Relaxed point defects in Ge3N4 (Fd-3m)

Each is one defect in a periodic cell, named by the atoms that it adds and removes. Nearby atoms may have rearranged, and its site needn't be the most stable one. Unless it was free, the lattice is the bulk crystal's, which may come from another functional.

One N vacancy (Ge36N47, charge +3), loosely relaxed in r2SCAN:
83
Lattice="-8.215 -4.1075 4.1075 -4.1075 4.1075 8.215 -4.1075 8.215 -4.1075" pbc="T T T"
Ge -4.109 6.129 -2.043
N -6.104 6.214 -1.989
N -10.214 4.018 -0.088
N -4.161 6.237 -0.073
N -6.086 8.147 -0.069
Ge -2.093 2.062 0
Ge -8.208 4.115 0.01
Ge -6.133 6.159 -0.012
N -4.049 1.984 0.084
N -6.23 4.189 0.083
N -8.175 6.097 0.118
Ge -11.565 4.87 0.759
Ge -7.19 1.021 1.031
Ge -7.188 9.249 0.997
N -4.06 0.058 1.997
N -10.342 1.989 1.983
N -2.119 1.977 1.988
Ge -6.13 4.098 2.048
N -8.182 4.229 1.989
N -6.149 6.105 1.988
N -8.278 -0.072 2.129
Ge -10.261 0.001 2.063
Ge -2.097 -0.007 2.06
Ge -4.106 2.048 2.063
N -6.106 2.119 2.122
N -12.412 4.018 2.11
N -4.168 4.034 2.118
Ge -8.004 6.194 2.085
N -8.315 8.12 2.127
Ge -5.15 -1.039 3.092
Ge -9.253 3.094 3.071
Ge -5.09 7.204 3.098
N -8.306 -1.999 4.018
N -10.195 -0.072 4.046
N -4.193 2.115 4.042
N -6.098 4.052 4.028
N -8.313 6.238 4.012
N -10.198 8.121 4.01
Ge -8.217 0.013 4.107
Ge -6.179 2.08 4.082
Ge -12.314 4.115 4.117
Ge -4.102 4.106 4.097
N -10.335 4.229 4.143
N -12.206 6.097 4.149
Ge -8.202 8.225 4.122
N -6.236 0.035 4.221
N -8.154 1.996 4.17
N -6.227 8.267 4.173
N -8.155 10.202 4.17
Ge -10.24 6.194 4.321
Ge -11.293 1.02 5.134
Ge -7.182 5.115 5.143
Ge -11.328 9.249 5.137
N -8.103 0.034 6.088
Ge -8.243 2.081 6.145
N -6.243 2.058 6.082
N -12.242 4.188 6.094
N -4.038 4.178 6.089
N -8.151 8.267 6.097
Ge -6.14 0.204 6.185
N -10.203 2.119 6.218
Ge -10.277 4.098 6.194
N -8.296 4.052 6.227
N -10.336 6.105 6.176
N -14.313 6.214 6.221
Ge -12.336 6.159 6.192
N -6.101 6.228 6.223
N -12.393 8.146 6.239
Ge -9.233 -1.039 7.174
Ge -5.141 3.102 7.183
Ge -9.226 7.205 7.235
N -8.282 2.115 8.132
Ge -10.261 2.048 8.218
N -10.207 4.033 8.156
Ge -8.228 4.106 8.222
Ge -14.368 6.128 8.215
N -12.398 6.237 8.163
N -10.328 0.058 8.265
N -12.24 1.984 8.275
N -6.235 4.178 8.286
Ge -10.264 -0.007 10.228
N -10.336 1.977 10.205
Ge -12.324 2.062 10.231

One N vacancy (Ge36N47, charge -3, atomic moments summing to 1.4 μB), loosely relaxed in r2SCAN:
83
Lattice="-8.215 -4.1075 4.1075 -4.1075 4.1075 8.215 -4.1075 8.215 -4.1075" pbc="T T T"
Ge -6.159 8.204 -2.051
Ge -4.12 6.176 -2.04
N -6.119 6.233 -1.95
N -10.211 4 -0.114
N -6.108 8.155 -0.065
N -4.049 1.986 0.048
Ge -2.046 2.048 -0.01
Ge -8.253 4.117 0.004
N -8.172 6.095 0.026
Ge -6.192 6.174 0.017
N -4.191 6.221 -0.043
N -6.246 4.175 0.065
Ge -7.191 1.035 1.022
Ge -7.153 9.268 1.031
Ge -11.193 5.237 1.13
N -4.048 0.064 1.971
N -10.34 1.983 1.985
N -2.139 1.978 1.972
Ge -4.114 2.053 2.041
N -8.161 4.121 1.992
N -6.262 6.091 1.992
N -8.279 -0.058 2.113
Ge -10.261 0.01 2.064
N -6.091 2.125 2.114
N -12.438 4 2.113
N -4.186 4.043 2.115
Ge -6.192 4.112 2.057
Ge -8.301 6.209 2.108
Ge -10.214 8.161 2.112
N -8.189 8.245 2.15
Ge -5.148 -1.036 3.057
Ge -9.241 3.048 3.084
Ge -5.157 7.189 3.066
N -8.327 -2.004 3.998
N -10.211 -0.058 4.046
N -4.168 2.116 4.027
N -6.099 4.019 4.047
Ge -10.216 6.208 4.018
Ge -8.201 -0.046 4.124
N -6.221 0.05 4.125
Ge -6.155 2.024 4.114
Ge -12.322 4.115 4.071
Ge -4.119 4.098 4.105
N -8.184 6.259 4.138
N -10.174 8.246 4.135
Ge -8.196 8.237 4.13
N -8.141 1.959 4.183
N -10.333 4.121 4.164
N -12.299 6.094 4.153
N -6.205 8.3 4.187
N -8.138 10.216 4.187
Ge -11.303 1.034 5.133
Ge -7.164 5.141 5.159
Ge -11.293 9.268 5.171
N -8.2 0.051 6.103
N -6.23 1.961 6.096
Ge -10.266 4.111 6.134
N -12.258 4.175 6.077
N -4.052 4.156 6.084
N -10.334 6.09 6.062
Ge -12.308 6.175 6.133
N -8.137 8.3 6.12
Ge -8.212 2.024 6.169
N -10.21 2.124 6.233
N -8.277 4.02 6.224
N -14.275 6.233 6.205
N -6.088 6.234 6.236
Ge -14.376 8.204 6.165
N -12.39 8.155 6.217
Ge -9.267 -1.036 7.176
Ge -5.136 3.056 7.188
Ge -9.258 7.188 7.167
N -10.21 4.043 8.14
N -12.368 6.222 8.134
Ge -10.283 2.053 8.21
N -8.297 2.116 8.157
Ge -8.22 4.098 8.205
Ge -14.365 6.176 8.205
N -10.352 0.064 8.275
N -12.276 1.987 8.275
N -6.24 4.155 8.272
N -10.353 1.978 10.185
Ge -12.335 2.048 10.278

One N vacancy (Ge36N47, charge +1), loosely relaxed in r2SCAN:
83
Lattice="-8.215 -4.1075 4.1075 -4.1075 4.1075 8.215 -4.1075 8.215 -4.1075" pbc="T T T"
Ge -2.055 4.105 -2.053
Ge -4.107 6.169 -2.06
N -6.112 6.209 -1.993
N -10.206 4.028 -0.083
N -4.174 6.22 -0.071
N -6.102 8.138 -0.069
Ge -2.048 2.051 0.001
Ge -8.238 4.103 -0.001
Ge -6.149 6.15 -0.017
N -4.041 1.986 0.074
N -6.239 4.174 0.073
N -8.165 6.095 0.094
Ge -7.195 1.019 1.025
Ge -7.193 9.239 1
Ge -11.217 5.216 1.107
Ge -2.053 -0.001 2.046
N -4.047 0.061 1.99
N -10.339 1.984 1.985
N -2.124 1.987 1.992
Ge -6.147 4.096 2.044
N -8.167 4.2 1.991
N -6.191 6.097 1.987
N -8.284 -0.068 2.116
Ge -4.104 2.048 2.055
N -6.104 2.114 2.12
N -12.408 4.028 2.119
N -4.176 4.035 2.12
Ge -8.087 6.169 2.061
N -8.321 8.111 2.115
Ge -5.141 -1.031 3.085
Ge -9.249 3.081 3.075
Ge -5.113 7.197 3.093
N -8.296 -1.99 4.029
N -10.208 -0.068 4.04
N -4.191 2.115 4.039
N -6.102 4.045 4.03
N -8.318 6.228 4.006
N -10.209 8.111 4.004
Ge -8.222 -0.021 4.102
Ge -6.176 2.067 4.093
Ge -12.325 4.103 4.086
Ge -4.106 4.108 4.105
Ge -8.213 8.219 4.111
N -6.23 0.051 4.2
N -8.153 1.984 4.172
N -10.334 4.2 4.157
N -12.231 6.095 4.159
Ge -10.263 6.169 4.238
N -6.238 8.276 4.167
N -8.159 10.191 4.166
Ge -11.3 1.018 5.129
Ge -7.189 5.121 5.135
Ge -11.324 9.239 5.132
N -8.125 0.051 6.095
N -6.23 2.03 6.095
Ge -8.232 2.067 6.148
N -12.251 4.174 6.086
N -4.044 4.175 6.084
N -10.338 6.097 6.134
N -8.158 8.276 6.086
Ge -6.157 0.13 6.167
N -10.204 2.114 6.22
N -8.295 4.045 6.222
Ge -10.281 4.096 6.177
N -14.318 6.209 6.212
Ge -12.342 6.15 6.175
N -6.11 6.228 6.214
N -12.393 8.138 6.222
Ge -9.24 -1.031 7.184
Ge -5.121 3.11 7.203
Ge -9.231 7.197 7.212
N -8.285 2.116 8.133
N -10.204 4.035 8.148
N -12.395 6.22 8.15
Ge -10.269 2.047 8.22
Ge -8.219 4.108 8.218
Ge -14.384 6.169 8.218
N -10.334 0.061 8.277
N -12.25 1.986 8.283
N -6.24 4.175 8.28
N -10.332 1.987 10.2
Ge -10.278 -0.001 10.271
Ge -12.324 2.05 10.276

One N vacancy (Ge36N47, charge -1), loosely relaxed in r2SCAN:
83
Lattice="-8.215 -4.1075 4.1075 -4.1075 4.1075 8.215 -4.1075 8.215 -4.1075" pbc="T T T"
Ge -6.173 8.202 -2.053
N -6.131 6.222 -1.952
Ge -4.122 6.169 -2.044
N -10.207 3.987 -0.13
N -6.107 8.151 -0.062
Ge -2.054 2.046 -0.01
Ge -8.254 4.114 0.003
Ge -6.18 6.17 0.025
N -4.187 6.222 -0.047
N -4.054 1.985 0.062
N -6.252 4.177 0.077
N -8.195 6.103 0.107
Ge -7.192 1.025 1.019
Ge -7.167 9.261 1.016
Ge -11.237 5.192 1.087
N -4.063 0.06 1.985
N -10.337 1.988 1.987
N -2.139 1.981 1.981
Ge -4.12 2.051 2.047
N -8.189 4.2 1.998
N -6.257 6.102 2.001
N -8.275 -0.061 2.114
Ge -10.26 0.011 2.065
N -6.109 2.116 2.129
N -12.455 3.987 2.117
N -4.192 4.041 2.115
Ge -6.186 4.115 2.062
Ge -8.257 6.215 2.114
Ge -10.21 8.2 2.114
N -8.23 8.206 2.14
Ge -5.155 -1.042 3.085
Ge -9.247 3.072 3.078
Ge -5.136 7.198 3.072
N -8.339 -1.999 3.985
N -10.21 -0.061 4.049
N -4.182 2.113 4.029
N -6.102 4.027 4.044
Ge -8.21 -0.046 4.115
Ge -6.163 2.037 4.12
Ge -12.322 4.113 4.07
Ge -4.114 4.099 4.099
N -10.327 4.2 4.136
N -12.217 6.103 4.129
Ge -10.211 6.216 4.068
N -8.228 6.247 4.097
N -10.184 8.206 4.095
Ge -8.191 8.239 4.133
N -6.223 0.025 4.21
N -8.146 1.965 4.179
N -6.21 8.294 4.181
N -8.144 10.207 4.181
Ge -11.305 1.024 5.132
Ge -7.168 5.13 5.156
Ge -11.309 9.261 5.158
N -8.115 0.025 6.102
N -6.223 1.97 6.102
Ge -10.262 4.116 6.138
N -12.247 4.176 6.072
N -4.049 4.158 6.073
N -10.323 6.102 6.067
Ge -12.299 6.17 6.144
N -8.143 8.294 6.114
Ge -8.205 2.036 6.162
N -10.195 2.116 6.215
N -8.28 4.027 6.223
N -14.276 6.222 6.193
N -6.098 6.233 6.226
Ge -14.377 8.202 6.152
N -12.387 8.151 6.218
Ge -9.24 -1.042 7.17
Ge -5.127 3.081 7.197
Ge -9.252 7.198 7.189
N -8.295 2.113 8.142
N -10.209 4.041 8.133
N -12.372 6.222 8.138
Ge -10.277 2.052 8.205
Ge -8.225 4.099 8.21
Ge -14.368 6.169 8.203
N -10.339 0.06 8.261
N -12.262 1.985 8.271
N -6.251 4.158 8.275
N -10.344 1.981 10.186
Ge -12.335 2.046 10.27

One N vacancy (Ge36N47, charge +2, atomic moments summing to 0.6 μB), loosely relaxed in r2SCAN:
83
Lattice="-8.215 -4.1075 4.1075 -4.1075 4.1075 8.215 -4.1075 8.215 -4.1075" pbc="T T T"
Ge -4.108 6.148 -2.057
N -6.109 6.21 -1.993
N -10.213 4.018 -0.091
N -4.169 6.227 -0.075
N -6.096 8.14 -0.071
Ge -2.071 2.053 0.001
Ge -8.23 4.108 0.004
Ge -6.142 6.152 -0.018
N -4.045 1.984 0.08
N -6.239 4.18 0.078
N -8.173 6.096 0.108
Ge -7.194 1.019 1.027
Ge -11.358 5.077 0.966
Ge -7.191 9.243 0.995
Ge -2.074 -0.004 2.049
N -4.053 0.059 1.993
N -10.339 1.985 1.985
N -2.122 1.983 1.991
Ge -6.139 4.095 2.044
N -8.177 4.217 1.99
N -6.162 6.1 1.986
N -8.281 -0.072 2.122
Ge -10.265 -0.001 2.059
Ge -4.105 2.047 2.058
N -6.107 2.115 2.12
N -12.415 4.018 2.112
N -4.173 4.033 2.118
Ge -8.03 6.183 2.074
N -8.319 8.114 2.122
Ge -5.145 -1.034 3.087
Ge -9.251 3.086 3.073
Ge -5.097 7.201 3.097
N -8.306 -1.996 4.018
N -10.202 -0.072 4.043
N -4.194 2.114 4.04
N -6.101 4.049 4.027
N -8.317 6.233 4.007
N -10.203 8.115 4.006
Ge -8.219 -0.01 4.105
Ge -6.179 2.074 4.087
Ge -12.32 4.108 4.094
Ge -4.105 4.106 4.1
N -10.334 4.217 4.147
Ge -8.206 8.222 4.119
N -6.232 0.042 4.214
N -8.153 1.988 4.171
N -12.216 6.096 4.152
N -6.232 8.271 4.169
N -8.158 10.192 4.166
Ge -10.251 6.183 4.294
Ge -11.298 1.018 5.13
Ge -7.185 5.116 5.14
Ge -11.329 9.243 5.134
N -8.111 0.042 6.092
Ge -8.238 2.074 6.146
N -6.234 2.054 6.09
N -12.247 4.18 6.086
N -4.041 4.177 6.081
N -8.155 8.271 6.093
Ge -6.146 0.184 6.178
N -10.204 2.115 6.217
N -8.298 4.049 6.223
Ge -10.28 4.095 6.185
N -10.338 6.1 6.162
N -14.317 6.21 6.215
Ge -12.342 6.152 6.183
N -6.107 6.228 6.217
N -12.395 8.14 6.229
Ge -9.237 -1.034 7.18
Ge -5.124 3.116 7.2
Ge -9.228 7.201 7.227
N -8.285 2.114 8.131
Ge -10.266 2.047 8.219
N -10.206 4.033 8.151
Ge -8.224 4.106 8.219
Ge -14.381 6.148 8.217
N -12.4 6.227 8.156
N -10.331 0.059 8.271
N -12.244 1.984 8.279
N -6.243 4.177 8.283
N -10.333 1.983 10.202
Ge -10.275 -0.004 10.251
Ge -12.323 2.053 10.254

One N vacancy (Ge36N47, charge -2, atomic moments summing to 0.7 μB), loosely relaxed in r2SCAN:
83
Lattice="-8.215 -4.1075 4.1075 -4.1075 4.1075 8.215 -4.1075 8.215 -4.1075" pbc="T T T"
Ge -6.168 8.203 -2.051
N -6.127 6.224 -1.952
Ge -4.12 6.169 -2.042
N -10.209 3.998 -0.122
N -6.108 8.152 -0.063
Ge -2.052 2.045 -0.009
Ge -8.256 4.119 0.004
Ge -6.185 6.17 0.021
N -4.19 6.219 -0.046
N -4.055 1.984 0.056
N -6.252 4.176 0.074
N -8.19 6.102 0.081
Ge -7.191 1.03 1.017
Ge -7.146 9.28 1.015
Ge -11.227 5.207 1.101
N -4.058 0.063 1.98
N -10.336 1.984 1.987
N -2.141 1.982 1.977
Ge -4.119 2.055 2.043
N -8.195 4.201 2.001
N -6.262 6.101 1.996
N -8.277 -0.062 2.115
Ge -10.261 0.009 2.063
N -6.107 2.121 2.122
N -12.451 3.988 2.119
N -4.194 4.044 2.113
Ge -6.194 4.119 2.062
Ge -8.272 6.235 2.105
Ge -10.192 8.18 2.107
N -8.203 8.231 2.134
Ge -5.154 -1.042 3.077
Ge -9.251 3.058 3.088
Ge -5.15 7.192 3.076
N -8.334 -2.001 3.99
N -4.174 2.117 4.026
N -6.101 4.021 4.045
Ge -10.23 6.2 4.048
N -10.209 -0.061 4.051
Ge -8.205 -0.047 4.12
Ge -6.157 2.03 4.117
Ge -12.324 4.111 4.077
Ge -4.116 4.1 4.1
N -8.206 6.253 4.093
N -10.178 8.226 4.096
Ge -8.194 8.236 4.131
N -6.221 0.03 4.183
N -8.142 1.96 4.178
N -10.334 4.143 4.158
N -12.277 6.093 4.154
N -6.21 8.297 4.183
N -8.143 10.208 4.184
Ge -11.301 1.032 5.13
Ge -7.163 5.141 5.143
Ge -11.295 9.267 5.15
N -8.118 0.02 6.107
N -6.218 1.962 6.099
Ge -10.262 4.109 6.136
N -12.252 4.173 6.082
N -4.05 4.158 6.077
N -10.328 6.093 6.069
Ge -12.302 6.174 6.143
N -8.143 8.294 6.116
Ge -8.2 2.03 6.164
N -10.196 2.113 6.223
N -8.275 4.025 6.22
N -14.27 6.236 6.202
N -6.096 6.233 6.229
Ge -14.374 8.207 6.157
N -12.385 8.157 6.216
Ge -9.252 -1.048 7.18
Ge -5.131 3.068 7.198
Ge -9.261 7.189 7.184
N -8.293 2.115 8.145
N -10.21 4.042 8.137
N -12.37 6.227 8.141
Ge -10.278 2.051 8.206
Ge -8.223 4.1 8.206
Ge -14.369 6.174 8.206
N -10.345 0.06 8.264
N -12.27 1.985 8.271
N -6.247 4.156 8.274
N -10.346 1.981 10.186
Ge -12.335 2.045 10.272

One Ge vacancy (Ge35N48, charge -4), relaxed in r2SCAN:
83
Lattice="-8.215 -4.1075 4.1075 -4.1075 4.1075 8.215 -4.1075 8.215 -4.1075" pbc="T T T"
Ge -4.151 6.062 -2.15
Ge -6.139 8.212 -2.053
N -6.117 6.23 -1.99
N -10.193 4.05 -0.064
N -4.181 6.241 -0.075
N -6.078 8.149 -0.078
Ge -2.051 2.06 -0.002
Ge -8.239 4.107 0.024
Ge -6.159 6.161 -0.002
N -4.044 1.972 0.08
N -6.241 4.173 0.075
N -8.137 6.081 0.071
Ge -7.229 1.023 1.019
Ge -7.202 9.216 1.017
Ge -11.267 5.137 1.052
N -4.04 0.067 2.002
N -10.353 1.967 1.966
N -2.111 1.994 1.993
Ge -6.179 4.109 2.05
N -8.15 4.164 1.979
N -6.202 6.091 1.987
N -8.284 8.147 1.969
N -8.282 -0.078 2.136
N -6.1 2.112 2.111
Ge -4.106 2.053 2.052
N -12.383 4.049 2.126
N -4.171 4.039 2.102
N -10.18 6.247 2.139
Ge -8.167 6.259 2.147
Ge -10.169 8.268 2.15
Ge -5.126 -1.025 3.122
Ge -9.267 3.077 3.052
Ge -5.124 7.213 3.094
N -8.275 -2.004 4.045
N -10.183 -0.078 4.037
N -4.167 2.134 4.024
N -6.075 4.03 4.033
N -8.283 6.093 4.035
N -10.35 8.148 4.035
Ge -8.213 -0.001 4.106
Ge -6.16 2.045 4.106
Ge -12.295 4.107 4.081
Ge -4.097 4.107 4.097
N -6.243 0.076 4.175
N -8.151 2.003 4.168
N -10.34 4.164 4.169
N -12.247 6.081 4.182
Ge -10.172 6.259 4.152
N -6.076 8.281 4.178
N -8.143 10.335 4.177
Ge -11.3 1.023 5.089
Ge -7.215 5.123 5.104
Ge -11.302 9.216 5.118
N -8.144 0.076 6.076
N -6.228 2.023 6.091
Ge -10.27 4.109 6.139
N -12.244 4.173 6.079
N -4.033 4.184 6.075
N -10.332 6.092 6.117
Ge -6.258 8.162 6.063
Ge -8.213 2.045 6.159
N -10.209 2.112 6.22
N -8.286 4.03 6.244
N -14.309 6.229 6.202
Ge -12.321 6.161 6.16
N -6.091 6.19 6.228
N -12.398 8.149 6.241
Ge -14.373 8.212 6.181
N -8.142 8.281 6.243
Ge -9.197 -1.025 7.193
Ge -5.103 3.09 7.215
Ge -9.225 7.213 7.195
N -10.217 4.039 8.147
N -12.396 6.24 8.138
Ge -10.267 2.053 8.214
N -8.295 2.134 8.152
Ge -8.222 4.107 8.222
Ge -14.47 6.061 8.167
N -10.317 0.066 8.28
N -12.239 1.972 8.275
N -6.243 4.183 8.286
N -10.325 1.994 10.207
Ge -12.321 2.061 10.268

One Ge vacancy (Ge35N48, charge -3, atomic moments summing to 0.7 μB), relaxed in r2SCAN:
83
Lattice="-8.215 -4.1075 4.1075 -4.1075 4.1075 8.215 -4.1075 8.215 -4.1075" pbc="T T T"
Ge -4.147 6.054 -2.124
Ge -6.143 8.212 -2.053
N -6.112 6.227 -1.989
N -10.208 4.036 -0.063
N -4.176 6.237 -0.075
N -6.075 8.149 -0.08
Ge -2.05 2.06 0.004
Ge -8.239 4.107 0.024
Ge -6.159 6.16 -0.001
N -4.043 1.97 0.08
N -6.244 4.172 0.077
N -8.143 6.084 0.072
Ge -7.222 1.02 1.022
Ge -7.196 9.224 1.009
Ge -11.269 5.142 1.05
N -4.04 0.066 2
N -10.355 1.963 1.964
N -2.112 1.992 1.994
Ge -6.176 4.109 2.049
N -8.152 4.178 1.993
N -6.207 6.094 1.986
N -8.286 8.161 1.979
N -8.281 -0.079 2.134
N -6.1 2.114 2.111
Ge -4.106 2.053 2.052
N -12.382 4.036 2.111
N -4.172 4.04 2.104
N -10.178 6.25 2.141
Ge -8.171 6.267 2.12
Ge -10.182 8.267 2.137
Ge -5.13 -1.022 3.115
Ge -9.265 3.071 3.055
Ge -5.116 7.205 3.089
N -8.275 -2.001 4.045
N -10.186 -0.079 4.038
N -4.169 2.136 4.024
N -6.08 4.034 4.033
N -8.279 6.121 4.04
N -10.339 8.161 4.033
Ge -8.214 -0.001 4.106
Ge -6.162 2.046 4.101
Ge -12.295 4.107 4.08
Ge -4.097 4.107 4.097
Ge -10.199 6.267 4.148
N -6.242 0.077 4.174
N -8.152 2 4.168
N -10.326 4.178 4.167
N -12.247 6.084 4.176
N -6.087 8.267 4.179
N -8.147 10.31 4.172
Ge -11.297 1.02 5.097
Ge -7.195 5.121 5.124
Ge -11.309 9.224 5.123
N -8.145 0.077 6.078
N -6.233 2.019 6.087
Ge -10.269 4.109 6.143
N -12.242 4.172 6.075
N -4.033 4.179 6.081
N -10.333 6.094 6.112
Ge -6.244 8.161 6.075
Ge -8.219 2.046 6.158
N -10.209 2.114 6.219
N -8.286 4.034 6.239
N -14.308 6.227 6.207
Ge -12.321 6.161 6.16
N -6.086 6.195 6.233
N -12.399 8.149 6.244
Ge -14.372 8.212 6.176
N -8.14 8.267 6.233
Ge -9.204 -1.022 7.19
Ge -5.124 3.092 7.195
Ge -9.23 7.204 7.202
N -10.215 4.04 8.148
N -12.394 6.237 8.144
Ge -10.267 2.053 8.214
N -8.295 2.136 8.151
Ge -8.222 4.107 8.223
Ge -14.442 6.054 8.172
N -10.319 0.066 8.28
N -12.239 1.97 8.277
N -6.239 4.179 8.286
N -10.326 1.992 10.208
Ge -12.315 2.06 10.27

One interstitial N atom (Ge36N49, charge +1), loosely relaxed in r2SCAN:
85
Lattice="-8.215 -4.1075 4.1075 -4.1075 4.1075 8.215 -4.1075 8.215 -4.1075" pbc="T T T"
Ge -4.129 6.133 -2.039
N -6.12 6.213 -1.98
N -10.229 3.921 -0.162
N -4.17 6.23 -0.063
N -6.088 8.147 -0.07
Ge -2.111 2.06 -0.012
Ge -8.231 4.123 0.018
Ge -6.141 6.157 -0.016
N -4.062 1.987 0.078
N -6.234 4.182 0.078
N -8.118 6.117 0.114
Ge -11.62 4.756 0.73
Ge -7.192 1.027 1.037
Ge -7.155 9.271 0.995
N -10.443 6.031 1.163
N -4.071 0.059 2.005
N -10.348 2.003 1.978
N -2.124 1.981 1.985
Ge -6.151 4.101 2.043
N -8.172 4.243 1.994
N -6.146 6.109 1.996
N -8.282 -0.068 2.138
Ge -10.26 0.021 2.072
Ge -2.111 -0.02 2.067
Ge -4.109 2.048 2.068
N -6.105 2.132 2.113
N -12.468 3.974 2.129
N -4.176 4.041 2.118
Ge -8.01 6.257 2.096
N -8.222 8.211 2.128
N -10.184 6.475 2.278
Ge -5.173 -1.037 3.144
Ge -9.261 3.107 3.072
Ge -5.093 7.21 3.101
N -8.39 -2.036 3.979
N -10.202 -0.065 4.049
N -4.182 2.13 4.038
N -6.105 4.057 4.026
N -8.287 6.255 4.032
Ge -8.21 0.005 4.129
Ge -6.189 2.083 4.078
Ge -12.326 4.119 4.115
Ge -4.109 4.107 4.097
N -10.195 8.195 4.076
Ge -8.211 8.241 4.137
N -6.226 0.128 4.203
N -8.169 2.008 4.169
N -10.35 4.206 4.164
N -12.255 6.104 4.177
Ge -10.279 6.198 4.209
N -6.222 8.276 4.186
N -8.16 10.216 4.173
Ge -11.297 1.028 5.139
Ge -7.198 5.131 5.134
Ge -11.32 9.259 5.154
N -8.125 0.073 6.102
N -6.251 2.067 6.084
N -12.246 4.188 6.101
N -4.055 4.168 6.08
N -10.336 6.106 6.128
N -8.146 8.28 6.11
Ge -6.08 0.2 6.213
N -10.215 2.125 6.236
Ge -8.252 2.066 6.151
Ge -10.278 4.105 6.172
N -8.301 4.051 6.228
N -14.291 6.208 6.195
Ge -12.327 6.17 6.175
N -6.127 6.238 6.208
N -12.394 8.156 6.241
Ge -9.239 -1.027 7.175
Ge -5.158 3.096 7.178
Ge -9.246 7.2 7.213
N -8.295 2.122 8.145
Ge -10.267 2.057 8.236
N -10.213 4.042 8.156
Ge -8.236 4.102 8.23
Ge -14.364 6.115 8.185
N -12.385 6.23 8.159
N -10.336 0.071 8.27
N -12.248 1.99 8.286
N -6.252 4.168 8.284
Ge -10.266 -0.027 10.226
N -10.35 1.979 10.233
Ge -12.346 2.055 10.244

One interstitial N atom (Ge36N49, charge +3), loosely relaxed in r2SCAN:
85
Lattice="-8.215 -4.1075 4.1075 -4.1075 4.1075 8.215 -4.1075 8.215 -4.1075" pbc="T T T"
N -6.084 6.247 -1.982
Ge -4.094 6.167 -2.046
N -10.192 4.03 -0.079
N -4.168 6.247 -0.075
N -6.072 8.18 -0.102
N -4.014 1.992 0.04
Ge -2.038 2.067 -0.03
Ge -8.2 4.096 -0.005
N -6.218 4.2 0.045
Ge -6.149 6.19 -0.01
N -8.141 6.1 0.072
Ge -7.105 9.351 0.919
Ge -7.166 1.036 0.993
Ge -11.314 5.071 0.984
N -2.135 1.972 1.949
N -8.357 8.317 1.949
Ge -2.039 -0.002 2.023
N -4.02 0.075 1.957
N -10.324 1.988 1.969
Ge -4.1 2.075 2.008
N -8.138 4.18 1.981
Ge -6.134 4.162 2.003
Ge -8.229 6.14 2.022
N -6.257 6.157 1.967
N -8.229 -0.043 2.127
N -6.081 2.154 2.063
N -12.386 4.035 2.105
N -4.162 4.078 2.093
N -10.204 6.083 2.155
Ge -10.87 7.724 2.55
Ge -5.054 -1.024 3.058
Ge -9.233 3.072 3.055
Ge -5.127 7.214 3.062
N -8.242 -1.949 4.039
N -10.195 -0.048 4.017
Ge -6.18 2.177 3.976
N -4.144 2.189 3.973
N -6.081 4.097 4.003
N -8.253 6.27 4.003
Ge -8.25 0.026 4.085
Ge -12.311 4.116 4.088
Ge -4.096 4.157 4.084
N -12.226 6.126 4.143
Ge -8.228 8.248 4.132
N -6.249 8.293 4.135
N -8.115 1.983 4.169
N -10.311 4.119 4.205
N -10.204 8.118 4.189
N -8.137 10.198 4.168
N -6.046 0.204 4.254
Ge -10.133 6.007 4.258
Ge -11.289 1.049 5.113
Ge -7.141 5.162 5.128
Ge -11.312 9.282 5.202
N -5.558 0.495 5.661
N -6.051 1.904 5.955
N -8.35 0.063 6.091
Ge -8.238 2.07 6.133
N -12.251 4.191 6.074
N -4.025 4.203 6.083
N -10.307 6.055 6.143
N -8.142 8.289 6.087
N -10.186 2.118 6.23
N -8.216 4.027 6.201
Ge -10.292 4.064 6.202
Ge -12.309 6.176 6.151
N -14.284 6.254 6.205
N -6.063 6.257 6.212
N -12.387 8.159 6.237
Ge -9.4 -1.079 7.239
Ge -5.055 3.102 7.186
Ge -9.22 7.203 7.196
N -8.235 2.116 8.111
N -10.168 4.035 8.147
N -12.378 6.225 8.131
Ge -10.244 2.067 8.222
Ge -8.183 4.117 8.189
N -6.193 4.172 8.242
Ge -14.357 6.158 8.198
N -10.345 0.097 8.307
N -12.237 2.025 8.271
N -10.307 2.017 10.214
Ge -10.259 0.02 10.28
Ge -12.295 2.082 10.253
Ge -14.372 4.121 10.255
